Crystal record: CuHg2AlTe4 (Cm)

This crystal was derived from CuHg2InSe4 (Cm; itself a constructed crystal) by replacing Se by Te, then replacing In by Al.

How was it computed?
The DFT code relaxed the cell in r2SCAN, with the DFT code's soft PAW datasets, plane waves to 500 eV, Gaussian smearing of 0.02 eV. A copy was also relaxed with the hybrid HSE06 and PBEsol.

Computing times, on virtual CPUs of a shared AMD EPYC server
Method | k-points | One run
r2SCAN | 6×4×6 | 2.8 min on 1 CPU
PBEsol | 6×4×6 | 97 s on 1 CPU
HSE06 | 4×2×4 | 2.1 min on 2 CPUs
HISS | 4×2×4 | 2.4 min on 2 CPUs
One run is the wall time to compute the 8-atom cell from scratch, at fixed geometry with those k-points, plus any analysis of its bands, orbitals and charges, which differs between methods. Semilocal runs correct the energies, forces and stresses of HSE06 and HISS for a coarse k-mesh, and a single run's time leaves them out.

Spin-orbit coupling is left out of the properties listed below, though the crystal holds Hg and Te. The HSE06 k-mesh is coarse, which can put its gap about 0.1 eV off.

Where are the atoms?
{"space_group": "Cm (No. 8)", "abc_angstrom": [16.519, 4.428, 7.656], "angles": [90, 116.95, 90], "sites": [["Cu", "2a", 0.0023, 0, 0.0079], ["Te", "2a", 0.0464, 0, 0.7089], ["Te", "2a", 0.3158, 0, 0.2975], ["Te", "2a", 0.555, 0, 0.2046], ["Te", "2a", 0.8275, 0, 0.8268], ["Al", "2a", 0.4939, 0, 0.4701], ["Hg", "2a", 0.2368, 0, 0.8669], ["Hg", "2a", 0.7449, 0, 0.4237]]}

What does the calculation predict?
Property | r2SCAN | HSE06 | PBEsol
Band gap (eV) | 0.31 | 0.77 | 0.00
Formation energy (eV/atom) | −0.271 | −0.355 | −0.179
Volume per atom (Å³) | 31.20 | 31.37 | 30.40
Bulk modulus (GPa) | n/a | n/a | 45
Harmonic-mean electron mass (m_e) | 0.054 | 0.080 | n/a

In r2SCAN the gap is direct; the valence edge is mainly Te p. The hybrid HISS in a DFT program disagrees on the band gap, giving 1.14 eV.

What is known of its stability?
At 0 K, r2SCAN finds no imaginary vibration at the zone centre.